Relaxed structures: F-43m CdSe(111)A on I222 Ag2BaSnSe4(100)

8 cells of CdSe(111)A on 2 of Ag2BaSnSe4(100), with [10-1] along [001]; the film is strained by −0.1% and −3.4% in the plane and +1.6% along its normal. The learned potential PET-MAD placed the film on the substrate, for up to three pairs of terminations. DFT then relaxed up to 6 Å on each side of the interface, with the rest of the substrate held and the rest of the film rigid, and the same atoms of each slab alone.

The interface (28 Ag, 14 Ba, 56 Cd, 112 Se and 14 Sn atoms), relaxed in r2SCAN+rVV10:
224
Lattice="0 8.3494 0 -14.9571 0 0 0 0 64" pbc="T T F"
Se -9.762 1.604 7.341
Se -2.283 1.604 7.341
Se -12.672 6.756 7.33
Se -5.193 6.756 7.33
Sn -11.215 0.001 8.616
Sn -3.736 0.001 8.616
Ag -7.74 1.431 8.986
Ag -0.261 1.431 8.986
Ba -11.223 4.177 9.014
Ba -3.744 4.177 9.014
Ag -14.69 6.921 8.982
Ag -7.211 6.921 8.982
Se -12.808 1.387 10.135
Se -5.33 1.387 10.135
Se -9.627 6.962 10.135
Se -2.148 6.962 10.135
Se -9.026 2.729 11.027
Se -1.548 2.729 11.027
Se -13.414 5.63 11.03
Se -5.935 5.63 11.03
Ag -11.275 1.622 12.348
Ag -3.797 1.622 12.348
Ag -11.165 6.744 12.344
Ag -3.686 6.744 12.344
Sn -7.479 4.176 12.398
Sn 0 4.176 12.398
Ba -7.479 0.001 12.502
Ba -0.001 0.001 12.502
Se -13.479 2.722 13.873
Se -6 2.722 13.873
Se -8.957 5.627 13.873
Se -1.479 5.627 13.873
Se -9.739 1.453 14.514
Se -2.261 1.453 14.514
Se -12.696 6.897 14.514
Se -5.218 6.897 14.514
Sn -11.218 0 15.978
Sn -3.739 0 15.978
Ag -7.479 2.683 15.978
Ag 0 2.683 15.978
Ba -11.218 4.175 15.978
Ba -3.739 4.175 15.978
Ag -7.479 5.667 15.978
Ag 0 5.667 15.978
Se -12.696 1.453 17.443
Se -5.218 1.453 17.443
Se -9.739 6.897 17.443
Se -2.261 6.897 17.443
Se -8.957 2.722 18.083
Se -1.479 2.722 18.083
Se -13.479 5.627 18.083
Se -6 5.627 18.083
Ba -7.479 0 19.548
Ba 0 0 19.548
Ag -11.218 1.492 19.548
Ag -3.739 1.492 19.548
Sn -7.479 4.175 19.548
Sn 0 4.175 19.548
Ag -11.218 6.858 19.548
Ag -3.739 6.858 19.548
Se -13.479 2.722 21.012
Se -6 2.722 21.012
Se -8.957 5.627 21.012
Se -1.479 5.627 21.012
Se -9.739 1.453 21.652
Se -2.261 1.453 21.652
Se -12.696 6.897 21.652
Se -5.218 6.897 21.652
Sn -11.218 0 23.117
Sn -3.739 0 23.117
Ag -7.479 2.683 23.117
Ag 0 2.683 23.117
Ba -11.218 4.175 23.117
Ba -3.739 4.175 23.117
Ag -7.479 5.667 23.117
Ag 0 5.667 23.117
Se -12.696 1.453 24.582
Se -5.218 1.453 24.582
Se -9.739 6.897 24.582
Se -2.261 6.897 24.582
Se -8.957 2.722 25.222
Se -1.479 2.722 25.222
Se -13.479 5.627 25.222
Se -6 5.627 25.222
Ba -7.525 0.019 26.637
Ba -0.03 0.016 26.623
Ag -3.822 6.96 26.631
Ag -11.284 7.175 26.589
Sn -14.921 4.143 26.688
Sn -7.455 4.158 26.675
Ag -3.611 1.569 26.813
Ag -11.323 1.825 26.87
Se -9.083 5.66 27.948
Se -5.973 2.612 28.049
Se -1.614 5.585 27.973
Se -13.567 2.69 28.214
Se -5.303 6.905 28.723
Se -12.586 7.34 28.736
Se -9.541 1.761 29.047
Se -1.966 1.185 29.211
Ba -3.891 4.061 30.006
Ba -11.493 4.484 30.003
Ag -0.458 5.764 30.162
Ag -7.889 5.859 30.164
Sn -3.825 8.176 30.345
Sn -11.124 0.302 30.392
Ag -7.518 2.938 30.359
Ag -14.715 0.167 30.64
Se -5.225 1.478 31.622
Se -12.692 1.841 31.674
Se -2.698 6.512 31.903
Se -9.871 6.983 31.859
Se -6.537 4.789 31.997
Se -13.829 6.159 32.026
Cd -4.365 5.612 33.866
Cd -11.682 6.056 33.889
Cd -0.323 7.308 33.947
Cd -4.18 1.326 34.06
Cd -11.671 1.626 34.143
Cd -7.679 3.586 34.065
Cd -8.083 7.553 34.105
Cd -0.366 3.428 34.641
Se -1.646 1.176 34.828
Se -9.134 1.505 34.857
Se -12.819 3.814 35.047
Se -5.591 7.642 34.995
Se -5.266 3.463 35.141
Se -9.306 5.45 35.055
Se -1.846 5.485 35.099
Se -12.95 7.941 35.165
Cd -9.172 1.401 37.569
Cd -1.702 1.374 37.564
Cd -5.435 7.646 37.636
Cd -12.895 3.478 37.671
Cd -5.428 3.481 37.73
Cd -9.174 5.564 37.674
Cd -1.693 5.57 37.703
Cd -12.901 7.642 37.736
Se -14.194 1.391 38.603
Se -6.716 1.391 38.603
Se -10.455 3.478 38.603
Se -2.977 3.478 38.603
Se -14.194 5.566 38.603
Se -6.716 5.566 38.603
Se -10.455 7.653 38.603
Se -2.977 7.653 38.603
Cd -14.159 1.391 41.243
Cd -6.681 1.391 41.243
Cd -10.42 3.478 41.243
Cd -2.941 3.478 41.243
Cd -14.159 5.565 41.243
Cd -6.681 5.565 41.243
Cd -10.42 7.652 41.243
Cd -2.941 7.652 41.243
Se -11.701 1.391 42.186
Se -4.223 1.391 42.186
Se -7.962 3.478 42.186
Se -0.484 3.478 42.186
Se -11.701 5.566 42.186
Se -4.223 5.566 42.186
Se -7.962 7.653 42.186
Se -0.484 7.653 42.186
Cd -11.666 1.391 44.826
Cd -4.188 1.391 44.826
Cd -7.927 3.478 44.826
Cd -0.448 3.478 44.826
Cd -11.666 5.565 44.826
Cd -4.188 5.565 44.826
Cd -7.927 7.652 44.826
Cd -0.448 7.652 44.826
Se -9.209 1.391 45.769
Se -1.73 1.391 45.769
Se -12.948 3.478 45.769
Se -5.469 3.478 45.769
Se -9.209 5.566 45.769
Se -1.73 5.566 45.769
Se -12.948 7.653 45.769
Se -5.469 7.653 45.769
Cd -9.173 1.391 48.409
Cd -1.695 1.391 48.409
Cd -12.913 3.478 48.409
Cd -5.434 3.478 48.409
Cd -9.173 5.565 48.409
Cd -1.695 5.565 48.409
Cd -12.913 7.652 48.409
Cd -5.434 7.652 48.409
Se -14.194 1.391 49.352
Se -6.716 1.391 49.352
Se -10.455 3.478 49.352
Se -2.977 3.478 49.352
Se -14.194 5.566 49.352
Se -6.716 5.566 49.352
Se -10.455 7.653 49.352
Se -2.977 7.653 49.352
Cd -14.218 1.399 51.985
Cd -6.72 1.399 51.99
Cd -10.481 3.502 51.992
Cd -3.001 3.473 51.992
Cd -14.198 5.573 51.99
Cd -6.74 5.573 51.985
Cd -10.48 7.648 51.992
Cd -3.003 7.677 51.992
Se -11.751 1.401 52.941
Se -4.282 1.4 52.904
Se -8.026 3.473 52.944
Se -0.547 3.499 52.947
Se -11.761 5.575 52.904
Se -4.272 5.575 52.941
Se -0.547 7.648 52.944
Se -8.025 7.673 52.947
Cd -12.276 1.409 55.514
Cd -4.299 1.408 55.549
Cd -0.33 3.104 55.544
Cd -7.805 3.877 55.538
Cd -11.777 5.583 55.549
Cd -4.797 5.583 55.514
Cd -7.809 7.279 55.544
Cd -0.327 8.051 55.538
Se -1.894 1.399 56.654
Se -5.553 3.434 56.679
Se -13.035 3.557 56.676
Se -9.372 5.574 56.654
Se -13.031 7.609 56.679
Se -5.557 7.731 56.676

The strained slab of F-43m CdSe(111)A alone (56 Cd and 56 Se atoms), relaxed in r2SCAN+rVV10:
112
Lattice="0 8.3494 0 -14.9571 0 0 0 0 38.4" pbc="T T F"
Se -14.204 5.572 6.993
Se -6.725 5.574 6.992
Cd -7.855 3.825 8.671
Cd -0.375 3.822 8.672
Cd -12.128 5.575 8.711
Cd -4.649 5.574 8.71
Cd -7.853 7.322 8.674
Cd -0.377 7.32 8.672
Cd -11.396 1.4 9.514
Se -8.867 1.398 9.495
Cd -3.918 1.403 9.515
Se -1.388 1.396 9.495
Se -9.586 5.573 9.702
Se -2.107 5.57 9.702
Se -12.964 3.381 9.882
Se -5.488 3.381 9.882
Se -12.966 7.769 9.881
Se -5.485 7.769 9.88
Cd -9.138 1.393 12.278
Cd -1.659 1.393 12.279
Cd -9.198 5.567 12.326
Cd -1.72 5.567 12.326
Cd -12.908 3.485 12.474
Cd -5.429 3.486 12.475
Cd -12.907 7.648 12.473
Cd -5.429 7.648 12.472
Se -14.196 1.392 13.332
Se -6.717 1.392 13.332
Se -10.457 3.48 13.332
Se -2.978 3.48 13.332
Se -14.196 5.567 13.332
Se -6.717 5.567 13.332
Se -10.457 7.654 13.332
Se -2.978 7.654 13.332
Cd -14.161 1.392 15.972
Cd -6.682 1.392 15.972
Cd -10.421 3.479 15.972
Cd -2.943 3.479 15.972
Cd -14.161 5.567 15.972
Cd -6.682 5.567 15.972
Cd -10.421 7.654 15.972
Cd -2.943 7.654 15.972
Se -11.703 1.392 16.915
Se -4.224 1.392 16.915
Se -7.964 3.48 16.915
Se -0.485 3.48 16.915
Se -11.703 5.567 16.915
Se -4.224 5.567 16.915
Se -7.964 7.654 16.915
Se -0.485 7.654 16.915
Cd -11.668 1.392 19.555
Cd -4.189 1.392 19.555
Cd -7.928 3.479 19.555
Cd -0.45 3.479 19.555
Cd -11.668 5.567 19.555
Cd -4.189 5.567 19.555
Cd -7.928 7.654 19.555
Cd -0.45 7.654 19.555
Se -9.21 1.392 20.498
Se -1.732 1.392 20.498
Se -12.949 3.48 20.498
Se -5.471 3.48 20.498
Se -9.21 5.567 20.498
Se -1.732 5.567 20.498
Se -12.949 7.654 20.498
Se -5.471 7.654 20.498
Cd -9.175 1.392 23.138
Cd -1.696 1.392 23.138
Cd -12.914 3.479 23.138
Cd -5.436 3.479 23.138
Cd -9.175 5.567 23.138
Cd -1.696 5.567 23.138
Cd -12.914 7.654 23.138
Cd -5.436 7.654 23.138
Se -14.196 1.392 24.081
Se -6.717 1.392 24.081
Se -10.457 3.48 24.081
Se -2.978 3.48 24.081
Se -14.196 5.567 24.081
Se -6.717 5.567 24.081
Se -10.457 7.654 24.081
Se -2.978 7.654 24.081
Cd -14.22 1.4 26.714
Cd -6.721 1.4 26.718
Cd -10.483 3.504 26.72
Cd -3.003 3.475 26.721
Cd -14.2 5.575 26.718
Cd -6.741 5.575 26.714
Cd -10.481 7.649 26.721
Cd -3.004 7.679 26.72
Se -4.284 1.402 27.632
Se -11.762 5.577 27.632
Se -11.752 1.402 27.67
Se -8.027 3.475 27.673
Se -0.548 3.5 27.676
Se -4.274 5.577 27.67
Se -0.549 7.65 27.673
Se -8.027 7.675 27.676
Cd -12.277 1.41 30.243
Cd -4.799 5.585 30.243
Cd -4.3 1.41 30.278
Cd -0.332 3.105 30.273
Cd -7.806 3.878 30.267
Cd -11.779 5.584 30.278
Cd -7.81 7.28 30.273
Cd -0.328 8.053 30.267
Se -1.895 1.401 31.383
Se -5.554 3.436 31.408
Se -13.037 3.558 31.405
Se -9.374 5.575 31.383
Se -13.033 7.611 31.408
Se -5.558 7.733 31.405

The interface (28 Ag, 14 Ba, 56 Cd, 112 Se and 14 Sn atoms), relaxed in r2SCAN+rVV10:
224
Lattice="0 8.3494 0 -14.9571 0 0 0 0 64" pbc="T T F"
Se -9.762 1.604 7.008
Se -2.283 1.604 7.008
Se -12.672 6.756 6.998
Se -5.193 6.756 6.998
Sn -11.215 0.001 8.283
Sn -3.736 0.001 8.283
Ag -14.69 6.921 8.65
Ag -7.211 6.921 8.65
Ag -7.74 1.431 8.654
Ag -0.261 1.431 8.654
Ba -11.223 4.177 8.681
Ba -3.744 4.177 8.681
Se -12.808 1.387 9.802
Se -5.33 1.387 9.802
Se -9.627 6.962 9.802
Se -2.148 6.962 9.802
Se -9.026 2.729 10.695
Se -1.548 2.729 10.695
Se -13.414 5.63 10.698
Se -5.935 5.63 10.698
Ag -11.275 1.622 12.015
Ag -3.797 1.622 12.015
Ag -11.165 6.744 12.011
Ag -3.686 6.744 12.011
Sn -7.479 4.176 12.066
Sn 0 4.176 12.066
Ba -7.479 0.001 12.17
Ba -0.001 0.001 12.17
Se -13.479 2.722 13.541
Se -6 2.722 13.541
Se -8.957 5.627 13.541
Se -1.479 5.627 13.541
Se -9.739 1.453 14.181
Se -2.261 1.453 14.181
Se -12.696 6.897 14.181
Se -5.218 6.897 14.181
Sn -11.218 0 15.646
Sn -3.739 0 15.646
Ag -7.479 2.683 15.646
Ag 0 2.683 15.646
Ba -11.218 4.175 15.646
Ba -3.739 4.175 15.646
Ag -7.479 5.667 15.646
Ag 0 5.667 15.646
Se -12.696 1.453 17.11
Se -5.218 1.453 17.11
Se -9.739 6.897 17.11
Se -2.261 6.897 17.11
Se -8.957 2.722 17.75
Se -1.479 2.722 17.75
Se -13.479 5.627 17.75
Se -6 5.627 17.75
Ba -7.479 0 19.215
Ba 0 0 19.215
Ag -11.218 1.492 19.215
Ag -3.739 1.492 19.215
Sn -7.479 4.175 19.215
Sn 0 4.175 19.215
Ag -11.218 6.858 19.215
Ag -3.739 6.858 19.215
Se -13.479 2.722 20.68
Se -6 2.722 20.68
Se -8.957 5.627 20.68
Se -1.479 5.627 20.68
Se -9.739 1.453 21.32
Se -2.261 1.453 21.32
Se -12.696 6.897 21.32
Se -5.218 6.897 21.32
Sn -11.218 0 22.785
Sn -3.739 0 22.785
Ag -7.479 2.683 22.785
Ag 0 2.683 22.785
Ba -11.218 4.175 22.785
Ba -3.739 4.175 22.785
Ag -7.479 5.667 22.785
Ag 0 5.667 22.785
Se -12.696 1.453 24.249
Se -5.218 1.453 24.249
Se -9.739 6.897 24.249
Se -2.261 6.897 24.249
Se -8.957 2.722 24.889
Se -1.479 2.722 24.889
Se -13.479 5.627 24.889
Se -6 5.627 24.889
Ba -7.481 0.003 26.243
Ba -0.004 0.003 26.255
Ag -11.185 1.603 26.415
Ag -3.684 1.606 26.417
Sn -7.481 4.178 26.361
Sn -0.01 4.185 26.36
Ag -3.76 6.734 26.414
Ag -11.246 6.776 26.407
Se -13.423 2.73 27.734
Se -5.915 2.741 27.736
Se -9.028 5.613 27.746
Se -1.559 5.603 27.765
Se -9.657 1.44 28.608
Se -12.758 6.947 28.591
Se -5.288 6.933 28.598
Se -2.186 1.464 28.654
Ag -7.274 1.457 29.721
Ag -7.657 6.945 29.707
Ag -0.161 6.964 29.706
Ag -14.74 1.477 29.776
Ba -11.256 4.157 29.858
Ba -3.806 4.178 29.938
Sn -3.756 0.013 30.111
Sn -11.259 0.059 30.119
Se -9.697 6.791 31.285
Se -2.192 6.778 31.297
Se -5.316 1.516 31.419
Se -12.769 1.551 31.449
Cd -6.108 0.544 34.089
Cd -9.572 6.933 34.13
Cd -2.098 6.628 34.155
Se -10.964 4.634 34.348
Se -3.737 4.636 34.279
Se -7.046 6.522 34.317
Se -14.55 2.266 34.388
Cd -9.601 2.344 34.392
Cd -2.095 2.7 34.373
Se -7.127 2.894 34.368
Cd -13.618 4.635 34.352
Se -14.524 7.005 34.366
Se -11.267 0.454 34.517
Se -3.481 0.483 34.572
Cd -7.225 6.735 36.948
Cd -7.223 2.606 37.017
Cd -3.537 4.653 36.961
Cd -14.714 6.748 37.005
Cd -10.979 0.441 37.131
Cd -14.689 2.529 37.055
Cd -10.96 4.65 37.051
Cd -3.514 0.459 37.211
Se -1.063 4.64 37.944
Se -8.48 0.483 37.977
Se -1.024 0.461 38.025
Se -12.247 2.573 38.017
Se -4.79 2.591 38.015
Se -8.519 4.681 37.994
Se -12.279 6.697 38.019
Se -4.807 6.696 38.013
Cd -8.556 0.474 40.641
Cd -1.077 0.474 40.641
Cd -12.295 2.561 40.641
Cd -4.817 2.561 40.641
Cd -8.556 4.649 40.641
Cd -1.077 4.649 40.641
Cd -12.295 6.736 40.641
Cd -4.817 6.736 40.641
Se -13.577 0.474 41.584
Se -6.098 0.474 41.584
Se -9.838 2.562 41.584
Se -2.359 2.562 41.584
Se -13.577 4.649 41.584
Se -6.098 4.649 41.584
Se -9.838 6.736 41.584
Se -2.359 6.736 41.584
Cd -13.541 0.474 44.224
Cd -6.063 0.474 44.224
Cd -9.802 2.561 44.224
Cd -2.324 2.561 44.224
Cd -13.541 4.649 44.224
Cd -6.063 4.649 44.224
Cd -9.802 6.736 44.224
Cd -2.324 6.736 44.224
Se -11.084 0.474 45.167
Se -3.605 0.474 45.167
Se -14.823 2.562 45.167
Se -7.345 2.562 45.167
Se -11.084 4.649 45.167
Se -3.605 4.649 45.167
Se -14.823 6.736 45.167
Se -7.345 6.736 45.167
Cd -11.049 0.474 47.807
Cd -3.57 0.474 47.807
Cd -14.788 2.561 47.807
Cd -7.309 2.561 47.807
Cd -11.049 4.649 47.807
Cd -3.57 4.649 47.807
Cd -14.788 6.736 47.807
Cd -7.309 6.736 47.807
Se -8.591 0.474 48.75
Se -1.113 0.474 48.75
Se -12.33 2.562 48.75
Se -4.852 2.562 48.75
Se -8.591 4.649 48.75
Se -1.113 4.649 48.75
Se -12.33 6.736 48.75
Se -4.852 6.736 48.75
Cd -8.556 0.474 51.39
Cd -1.077 0.474 51.39
Cd -12.295 2.561 51.39
Cd -4.817 2.561 51.39
Cd -8.556 4.649 51.39
Cd -1.077 4.649 51.39
Cd -12.295 6.736 51.39
Cd -4.817 6.736 51.39
Se -13.586 0.478 52.27
Se -6.107 0.471 52.273
Se -2.363 2.562 52.286
Se -13.586 4.646 52.273
Se -6.107 4.653 52.27
Se -9.842 6.736 52.286
Se -9.841 2.563 52.443
Se -2.362 6.738 52.443
Cd -6.243 0.301 54.883
Cd -13.72 0.658 54.877
Cd -2.235 2.562 54.913
Cd -13.721 4.475 54.883
Cd -6.242 4.833 54.877
Cd -9.713 6.737 54.913
Cd -9.858 2.582 55.145
Cd -2.379 6.757 55.145
Se -11.204 0.43 55.91
Se -3.74 0.542 55.928
Se -7.314 2.566 55.929
Se -3.726 4.605 55.91
Se -11.219 4.717 55.928
Se -14.793 6.74 55.929
Se -14.915 2.564 56.125
Se -7.436 6.739 56.125
Cd -4.944 2.583 56.988
Cd -12.423 6.758 56.988

The strained slab of F-43m CdSe(111)A alone (56 Cd and 56 Se atoms), relaxed in r2SCAN+rVV10:
112
Lattice="0 8.3494 0 -14.9571 0 0 0 0 35.84" pbc="T T F"
Se -11.231 0.483 6.645
Cd -6.12 0.488 6.591
Cd -9.548 2.386 6.594
Cd -2.076 2.749 6.594
Cd -13.598 4.663 6.591
Se -3.754 4.658 6.644
Cd -2.07 6.561 6.594
Cd -9.554 6.923 6.594
Se -3.462 0.48 6.687
Se -14.53 2.292 6.662
Se -7.051 2.857 6.67
Se -10.94 4.655 6.687
Se -7.052 6.467 6.663
Se -14.529 7.032 6.67
Cd -11.013 0.481 9.283
Cd -3.49 0.481 9.345
Cd -14.696 2.542 9.294
Cd -7.221 2.589 9.302
Cd -10.969 4.655 9.345
Cd -3.535 4.655 9.283
Cd -7.217 6.717 9.294
Cd -14.7 6.763 9.302
Se -8.526 0.477 10.233
Se -1.048 4.652 10.233
Se -1.042 0.481 10.283
Se -12.257 2.572 10.282
Se -4.779 2.564 10.282
Se -8.521 4.656 10.283
Se -12.258 6.739 10.282
Se -4.779 6.747 10.282
Cd -8.548 0.481 12.902
Cd -1.069 0.481 12.902
Cd -12.287 2.568 12.902
Cd -4.808 2.568 12.902
Cd -8.548 4.655 12.902
Cd -1.069 4.655 12.902
Cd -12.287 6.743 12.902
Cd -4.808 6.743 12.902
Se -13.569 0.481 13.845
Se -6.09 0.481 13.845
Se -9.829 2.568 13.845
Se -2.351 2.568 13.845
Se -13.569 4.656 13.845
Se -6.09 4.656 13.845
Se -9.829 6.743 13.845
Se -2.351 6.743 13.845
Cd -13.533 0.481 16.485
Cd -6.055 0.481 16.485
Cd -9.794 2.568 16.485
Cd -2.316 2.568 16.485
Cd -13.533 4.655 16.485
Cd -6.055 4.655 16.485
Cd -9.794 6.743 16.485
Cd -2.316 6.743 16.485
Se -11.076 0.481 17.428
Se -3.597 0.481 17.428
Se -14.815 2.568 17.428
Se -7.337 2.568 17.428
Se -11.076 4.656 17.428
Se -3.597 4.656 17.428
Se -14.815 6.743 17.428
Se -7.337 6.743 17.428
Cd -11.04 0.481 20.069
Cd -3.562 0.481 20.069
Cd -14.78 2.568 20.069
Cd -7.301 2.568 20.069
Cd -11.04 4.655 20.069
Cd -3.562 4.655 20.069
Cd -14.78 6.743 20.069
Cd -7.301 6.743 20.069
Se -8.583 0.481 21.012
Se -1.104 0.481 21.012
Se -12.322 2.568 21.012
Se -4.844 2.568 21.012
Se -8.583 4.656 21.012
Se -1.104 4.656 21.012
Se -12.322 6.743 21.012
Se -4.844 6.743 21.012
Cd -8.548 0.481 23.652
Cd -1.069 0.481 23.652
Cd -12.287 2.568 23.652
Cd -4.808 2.568 23.652
Cd -8.548 4.655 23.652
Cd -1.069 4.655 23.652
Cd -12.287 6.743 23.652
Cd -4.808 6.743 23.652
Se -13.578 0.485 24.531
Se -6.099 0.478 24.534
Se -2.355 2.568 24.547
Se -13.578 4.652 24.534
Se -6.099 4.66 24.531
Se -9.833 6.743 24.547
Se -9.833 2.57 24.704
Se -2.354 6.744 24.704
Cd -6.234 0.308 27.144
Cd -13.712 0.665 27.138
Cd -13.713 4.482 27.144
Cd -6.234 4.84 27.138
Cd -2.227 2.569 27.174
Cd -9.705 6.744 27.174
Cd -9.85 2.589 27.407
Cd -2.371 6.764 27.407
Se -11.196 0.437 28.171
Se -3.732 0.549 28.19
Se -7.306 2.572 28.19
Se -3.718 4.612 28.171
Se -11.21 4.724 28.19
Se -14.784 6.747 28.19
Se -14.907 2.571 28.386
Se -7.428 6.745 28.386
Cd -4.936 2.59 29.249
Cd -12.415 6.765 29.249
